Relaxed structures: amorphous Co71B11Cu9Si9

A learned potential made each cell by melting and quenching, and DFT then relaxed it at 0 K.

A cell of the glass, with its volume free (B11Co70Cu9Si9), relaxed in r2SCAN:
99
Lattice="10.0943 0 0 0 10.0943 0 0 0 10.0943" pbc="T T T"
Si 0.841 8.73 0.001
Co 3.14 1.088 0.071
Co 5.444 4.784 0.186
Cu 9.191 3.153 0.487
B 5.122 0.252 0.618
Co 7.495 0.997 0.599
Co 5.288 2.339 0.577
Si 3.273 3.356 0.566
Co 7.539 7.201 0.78
Co 3.323 5.583 1.006
Co 5.019 7.255 1.098
Co 1.278 2.434 1.218
Co 9.011 9.136 1.297
Co 0.929 5.394 1.383
Co 6.417 9.082 1.628
Co 1.425 0.024 1.658
Cu 7.203 3.439 1.678
Co 2.543 7.663 1.703
Co 3.944 9.441 1.937
Co 9.41 1.29 2.008
Co 8.734 5.554 2.096
Co 5.934 1.115 2.411
Co 4.834 3.812 2.432
Co 6.303 5.784 2.435
Co 0.325 7.61 2.385
Co 3.444 1.679 2.497
B 7.825 0.077 2.612
Co 2.305 4.044 2.758
Co 9.813 3.457 2.874
Co 7.879 7.942 3.116
Co 3.884 6.028 3.202
Si 1.239 1.518 3.419
Co 5.426 7.873 3.446
B 2.145 7.058 3.645
Co 2.15 9.235 3.692
Co 7.849 1.829 3.766
Co 0.394 5.596 3.816
Co 9.581 9.635 3.754
Co 6.788 3.968 4.015
Cu 4.41 10.031 4.141
B 9.518 7.315 4.179
Cu 5.403 2.101 4.401
Co 7.946 5.994 4.412
Co 6.89 9.739 4.421
Cu 3.922 3.954 4.671
Co 1.32 3.463 4.795
Co 5.577 5.827 4.935
Si 8.973 3.942 4.961
Cu 3.005 1.719 5.072
Co 9.783 1.74 5.116
Co 2.308 5.602 5.15
Co 3.733 7.584 5.122
B 6.684 7.722 5.131
Co 1.107 7.648 5.277
B 8.431 0.256 5.493
B 5.338 8.908 5.579
Co 8.654 8.29 5.717
Si 0.712 9.784 5.721
Co 2.925 9.597 6.077
Cu 5.687 3.612 6.244
Co 9.537 6.126 6.165
Co 5.065 0.831 6.345
Co 7.69 2.074 6.344
B 7.324 6.461 6.251
Si 2.62 3.634 6.789
Co 0.244 3.879 6.846
Co 4.01 5.498 6.795
Co 1.188 1.637 6.898
Co 5.591 7.284 6.885
Co 7.935 4.544 6.952
Co 6.953 9.408 6.974
Co 9.346 0.242 7.285
Co 1.432 5.812 7.357
Co 2.839 7.6 7.392
B 6.037 2.043 7.472
Si 3.281 1.151 7.749
Co 0.151 7.873 7.723
Si 4.595 9.089 7.658
Co 6.006 5.187 8.016
B 9.504 5.708 8.128
Co 7.871 7.009 8.06
Co 1.588 9.679 8.163
Co 9.215 2.652 8.293
Co 4.448 3.067 8.357
Si 7.621 0.895 8.481
Co 5.364 0.739 8.841
Co 1.79 2.647 8.884
Co 2.963 4.787 8.88
Co 6.873 3.009 8.961
Co 4.346 6.73 8.988
Co 8.57 8.979 9.148
Co 0.569 4.617 9.329
Co 6.182 8.574 9.337
B 6.345 6.524 9.44
Co 1.942 6.819 9.524
Cu 8.016 5.037 9.645
Co 0.043 0.895 9.654
Cu 3.445 8.845 9.722
Co 9.653 6.837 9.993

A cell of the glass, with its volume free (B11Co72Cu9Si9), relaxed in r2SCAN:
101
Lattice="10.1791 0 0 0 10.1791 0 0 0 10.1791" pbc="T T T"
Cu 6.704 4.819 0.149
Co 4.237 0.816 0.164
Cu 8.952 0.965 0.173
Co 2.567 3.879 0.161
Co 7.166 8.555 0.278
Co 9.088 3.479 0.397
Co 4.794 8.385 0.506
Co 9.675 8.883 0.526
B 0.84 2.664 0.58
B 2.988 7.604 0.694
Co 4.902 3.262 0.795
Co 4.414 5.862 0.782
B 0.059 6.939 1.025
Co 1.11 0.493 1.159
Co 7.154 2.533 1.422
Cu 8.419 5.775 1.415
Co 2.036 5.977 1.363
Cu 2.827 2.09 1.786
Co 6.197 6.778 1.95
Co 1.425 8.194 1.913
Co 3.533 9.754 2.002
Co 7.569 0.302 2.097
Si 9.598 2.055 2.182
Co 1.011 3.805 2.249
Si 8.272 7.991 2.235
Co 5.27 1.365 2.25
Co 3.518 4.508 2.445
Co 5.84 9.05 2.454
Co 6.126 4.453 2.588
Co 3.782 7.387 2.687
Co 8.476 3.908 2.827
Co 9.741 10.002 2.77
Co 0.141 5.883 2.852
B 5.001 5.836 3.444
B 1.92 6.72 3.423
Co 1.88 9.869 3.5
B 2.405 3.123 3.609
Co 0.96 1.722 3.832
Co 3.641 1.463 3.934
Co 10.151 8.051 3.869
Co 8.12 6.278 3.986
Co 6.212 0.403 4.192
Co 8.512 1.597 4.211
Co 6.379 2.797 4.22
Co 7.958 9.113 4.197
Co 4.199 9.287 4.323
Co 1.965 4.906 4.435
Co 5.896 7.554 4.359
Co 4.233 3.825 4.503
Co 9.91 3.922 4.623
B 7.808 4.192 4.685
Co 3.772 6.453 4.911
Co 2.11 8.115 4.951
Co 6.1 5.197 5.131
Co 0.276 6.25 5.244
Co 0.239 9.828 5.44
Co 2.283 2.717 5.654
Co 2.477 0.306 5.75
B 6.738 1.526 5.77
Co 4.714 1.032 5.916
Si 10.158 2.013 5.945
Co 8.757 7.878 5.938
B 6.977 6.843 5.955
Co 8.484 5.399 6.228
Co 6.26 9.098 6.214
Cu 8.312 0.255 6.32
Co 8.025 2.963 6.365
B 0.556 7.989 6.37
Co 3.59 4.799 6.518
Co 3.971 8.634 6.536
Cu 5.51 3.257 6.685
Co 0.911 4.419 6.709
Co 2.169 6.647 6.835
Co 5.187 6.757 6.957
Co 1.121 0.956 7.6
Co 1.948 8.922 7.616
Co 6.37 1.09 7.655
Co 10.054 6.455 7.702
Cu 6.757 5.052 7.839
Co 7.488 7.557 7.846
Co 3.642 0.546 7.938
Co 2.888 3.006 7.877
Co 9.753 9.008 7.988
Co 9.1 1.666 8.125
Si 8.956 4.35 8.329
Co 5.386 9.094 8.523
Si 2.046 5.235 8.617
Si 7.72 9.748 8.585
Si 4.907 2.386 8.806
Co 0.643 3.107 8.782
Cu 4.528 4.76 8.797
Cu 3.568 7.23 8.795
Co 7.232 2.807 9.082
Si 5.92 6.833 9.349
B 0.795 9.807 9.358
Co 1.18 7.479 9.549
Si 2.144 1.507 9.563
Co 8.852 7.011 9.603
Co 2.671 9.346 9.895
Co 6.431 0.744 10.175
Co 0.315 5.182 10.178

A cell of the glass, with its volume free (B11Co70Cu9Si9), relaxed in r2SCAN:
99
Lattice="10.1033 0 0 0 10.1033 0 0 0 10.1033" pbc="T T T"
Co 0.192 3.467 0.344
Co 6.235 4.35 0.336
Co 2.25 5.26 0.41
Co 10.012 6.114 0.368
Co 6.209 8.239 0.432
Co 7.639 2.32 0.577
Co 4.729 6.216 0.606
Si 3.985 3.868 0.739
Co 2.083 7.785 0.679
Co 5.98 0.448 0.785
Co 3.739 1.398 0.867
Co 8.471 8.053 0.94
Si 8.21 0.188 1.331
Si 8.444 4.711 1.446
Co 0.36 9.715 1.398
B 0.202 7.781 1.593
Co 1.542 1.803 1.71
Co 5.535 2.55 1.798
B 1.214 6.431 2.018
Co 4.466 8.056 1.971
Co 6.868 6.551 2.108
Co 2.741 9.666 2.127
Co 9.363 2.27 2.203
Co 0.802 4.498 2.347
Cu 5.238 4.802 2.709
Co 3.086 6.174 2.693
Si 4.85 0.473 2.763
Co 3.247 3.153 2.762
Co 9.373 6.441 2.87
Co 6.494 8.855 2.935
Co 7.312 3.501 3.048
Co 7.069 1.138 3.086
Co 8.971 8.995 3.143
Co 1.301 8.138 3.32
Si 0.857 0.369 3.545
B 7.725 5.46 3.671
Co 1.052 2.735 3.906
B 2.22 4.407 3.851
Co 2.992 1.07 3.987
Co 5.33 6.865 4.034
Co 4.005 8.866 4.138
Co 9.179 4.027 4.192
Co 9.094 1.393 4.334
Cu 5.189 2.762 4.276
Co 1.268 5.984 4.448
Co 7.677 7.381 4.443
B 9.882 7.551 4.565
Co 3.905 5.116 4.738
Co 7.591 9.86 5.04
Co 5.333 0.443 5.066
Co 6.503 4.86 5.16
Co 2.986 3.074 5.279
Si 3.082 7.169 5.314
Co 9.868 9.364 5.265
Co 9.149 6.002 5.486
Cu 7.232 2.289 5.563
Cu 2.117 9.267 5.603
Co 6.023 8.302 5.738
Co 1.037 1.413 5.822
B 9.496 2.607 5.786
Cu 0.779 4.162 6.009
Co 3.411 0.988 6.331
Co 0.762 7.399 6.518
B 4.235 4.368 6.602
Cu 8.412 4.123 6.731
Cu 5.144 2.543 6.847
Co 4.905 6.289 6.771
Si 7.199 6.386 6.821
Co 2.528 5.594 6.9
Co 8.961 0.774 6.972
Co 8.414 8.46 7.036
Cu 4.213 8.913 7.077
B 0.382 9.394 7.147
Co 6.437 0.314 7.179
Co 2.573 3.041 7.453
Co 10.051 2.71 7.851
Co 6.354 4.421 7.918
Co 1.366 0.917 8.018
Cu 9.243 6.287 8.057
Co 6.198 8.026 8.214
Co 2.142 8.829 8.18
Si 7.58 2.193 8.252
Co 0.984 4.617 8.507
Co 3.863 0.87 8.58
Co 4.095 4.558 8.644
Si 1.398 6.778 8.745
Co 3.667 6.981 8.74
B 5.571 6.112 8.785
B 8.11 7.966 9.026
B 5.669 9.918 8.988
Co 10.038 8.771 9.139
Co 8.48 4.18 9.182
Co 7.735 9.938 9.173
Co 5.451 2.382 9.337
Co 2.239 2.743 9.66
Co 7.366 6.247 9.726
Co 9.76 1.248 9.762
Co 4.039 8.99 9.886
Co 1.987 0.193 10.042

A cell of the glass, with its volume free (B11Co72Cu9Si9), relaxed in r2SCAN:
101
Lattice="10.1731 0 0 0 10.1731 0 0 0 10.1731" pbc="T T T"
Co 9.311 4.198 0.161
Co 8.14 8.165 0.163
Co 9.85 0.381 0.292
Co 3.849 8.469 0.33
Co 7.109 0.717 0.538
Co 4.061 3.452 0.541
Co 2.308 1.62 0.571
Co 7.192 5.542 0.557
Co 1.686 4.138 0.723
Co 2.077 6.578 0.719
B 0.398 2.467 0.856
Cu 4.512 5.839 0.886
B 5.402 9.813 0.9
Co 5.962 7.66 1.037
B 3.607 0.123 1.136
Co 8.642 2.357 1.319
Co 9.884 6.09 1.299
Co 1.834 9.259 1.521
Co 4.936 1.553 1.652
Si 5.923 3.711 1.916
Si 9.568 8.829 1.953
B 8.549 0.538 2.144
Co 7.149 9.247 2.245
Co 0.371 1.067 2.373
Co 8.085 4.371 2.525
Co 7.871 6.869 2.491
Co 3.437 7.258 2.497
Co 0.237 3.6 2.611
Co 4.601 9.358 2.742
Cu 2.803 3.048 2.835
Co 1.867 5.321 2.792
Co 7.054 1.779 2.948
Co 0.979 7.501 2.906
Cu 2.727 0.701 3.015
Co 4.302 4.984 3.098
B 6.38 5.469 3.084
Co 5.648 7.341 3.464
Cu 9.742 5.677 3.864
Cu 4.764 1.546 4.07
Co 8.746 8.25 4.071
Co 0.866 9.619 4.134
Co 6.119 3.606 4.188
Co 8.877 0.573 4.259
Si 8.848 2.955 4.313
Co 2.888 8.48 4.349
Co 6.52 9.851 4.281
Co 0.91 2.067 4.356
Co 3.034 6.141 4.722
Co 1.415 4.306 4.99
Cu 7.664 5.205 4.951
Co 5.309 5.705 5.107
Co 0.844 7.217 5.201
Co 3.773 3.604 5.265
Co 2.838 0.674 5.398
Co 6.882 1.729 5.389
Si 4.662 9.479 5.437
Co 6.578 7.845 5.565
B 7.875 9.558 5.699
B 2.162 2.483 5.994
Co 8.715 6.942 6.015
Co 9.735 9.028 6.068
Si 0.733 0.717 6.189
Co 8.205 3.357 6.524
Co 5.92 3.868 6.536
Co 4.041 7.495 6.493
Co 4.636 1.55 6.616
Co 10.017 5.161 6.619
Co 2.004 8.933 6.63
Co 0.203 2.779 6.699
Co 8.641 0.921 6.836
Si 2.009 6.136 6.902
Co 6.37 10.003 6.948
Co 4.14 5.242 7.071
Co 6.537 6.166 7.228
Co 2.187 3.874 7.424
B 5.788 8.143 7.456
Cu 0.226 7.467 7.7
Co 7.966 8.247 7.742
Co 2.447 1.395 7.881
Si 6.619 1.985 7.856
Co 4.024 9.48 7.866
B 9.628 3.987 8.241
Co 0.195 9.939 8.227
Co 4.434 3.135 8.292
Co 7.631 4.354 8.487
Co 2.475 7.588 8.674
Co 4.74 7.078 8.818
Co 8.741 6.256 8.939
Si 8.096 10.146 8.851
Co 8.628 2.18 8.976
Co 0.814 5.422 9.006
Co 0.743 2.633 9.08
Co 5.559 4.958 9.072
Co 3.146 5.202 9.197
B 6.778 7.036 9.198
B 2.672 3.077 9.261
Co 6.069 9.077 9.274
Cu 4.702 1.041 9.44
Si 2.172 9.833 9.422
Cu 0.383 8.095 10.003
Co 6.485 2.93 10.057
